Relaxed crystal structures

Cu2O(SO4) (C2/m), relaxed in PBE:
{"group": "C2/m", "cell": {"a": 9.545, "b": 6.44, "c": 7.947, "beta": 124.15}, "sites": [["Cu", "4e", 0.25, 0.25, 0], ["Cu", "4i", 0.0797, 0, 0.2162], ["S", "4i", 0.4029, 0, 0.6837], ["O", "4i", 0.1502, 0, 0.0179], ["O", "4i", 0.306, 0, 0.4579], ["O", "4i", 0.2967, 0, 0.7628], ["O", "8j", 0.0163, 0.3084, 0.7546]]}

Sr2CuO3 (Immm), relaxed in PBE:
{"group": "Immm", "cell": {"a": 3.545, "b": 3.974, "c": 12.663}, "sites": [["Sr", "4i", 0, 0, 0.3533], ["Cu", "2a", 0, 0, 0], ["O", "4i", 0, 0, 0.1547], ["O", "2d", 0, 0.5, 0]]}

CuCrO2 (R-3m), relaxed in PBE:
{"group": "R-3m", "cell": {"a": 2.97, "c": 17.324}, "sites": [["Cu", "3a", 0, 0, 0], ["Cr", "3b", 0, 0, 0.5], ["O", "6c", 0, 0, 0.1073]]}

Mn2OS (I-42d), relaxed in PBE:
{"group": "I-42d", "cell": {"a": 4.922, "c": 10.448}, "sites": [["O", "4a", 0, 0, 0], ["S", "4b", 0, 0, 0.5], ["Mn", "8d", 0.1823, 0.25, 0.125]]}

Mn4O3S (I222), relaxed in PBE:
{"group": "I222", "cell": {"a": 4.641, "b": 4.956, "c": 9.79}, "sites": [["Mn", "8k", 0.2092, 0.2195, 0.8585], ["O", "2a", 0, 0, 0], ["O", "4j", 0, 0.5, 0.2528], ["S", "2c", 0, 0, 0.5]]}

CuMnO2 (C2/m), relaxed in PBE:
{"group": "C2/m", "cell": {"a": 5.712, "b": 2.882, "c": 5.916, "beta": 103.75}, "sites": [["Mn", "2a", 0, 0, 0], ["Cu", "2d", 0, 0.5, 0.5], ["O", "4i", 0.4098, 0, 0.1796]]}

Mn2OS (P-4m2), relaxed in PBE:
{"group": "P-4m2", "cell": {"a": 3.626, "c": 4.741}, "sites": [["O", "1a", 0, 0, 0], ["S", "1c", 0.5, 0.5, 0.5], ["Mn", "2g", 0, 0.5, 0.1753]]}

Mn2OS (Pmc21), relaxed in PBE:
{"group": "Pmc2_1", "cell": {"a": 3.633, "b": 5.9, "c": 5.923}, "sites": [["Mn", "2a", 0, 0.3646, 0], ["Mn", "2b", 0.5, 0.7856, 0.9112], ["O", "2a", 0, 0.3357, 0.3345], ["S", "2b", 0.5, 0.8204, 0.3154]]}

Mn3O2S (Cc), relaxed in PBE:
{"group": "Cc", "cell": {"a": 5.841, "b": 10.691, "c": 5.808, "beta": 104.49}, "sites": [["S", "4a", 0, 0.0944, 0], ["O", "4a", -0.0047, 0.4126, -0.0062], ["O", "4a", -0.006, 0.7433, -0.0062], ["Mn", "4a", 0.421, 0.0774, 0.1283], ["Mn", "4a", 0.3503, 0.3997, 0.0856], ["Mn", "4a", 0.3386, 0.7735, 0.1436]]}

Mn3O2S (C2221), relaxed in PBE:
{"group": "C222_1", "cell": {"a": 4.87, "b": 15.021, "c": 4.803}, "sites": [["S", "4b", 0, 0.0866, 0.25], ["O", "4b", 0, 0.4103, 0.25], ["O", "4b", 0, 0.7507, 0.25], ["Mn", "4a", 0.3268, 0, 0], ["Mn", "8c", 0.2816, 0.1791, 0.5312]]}
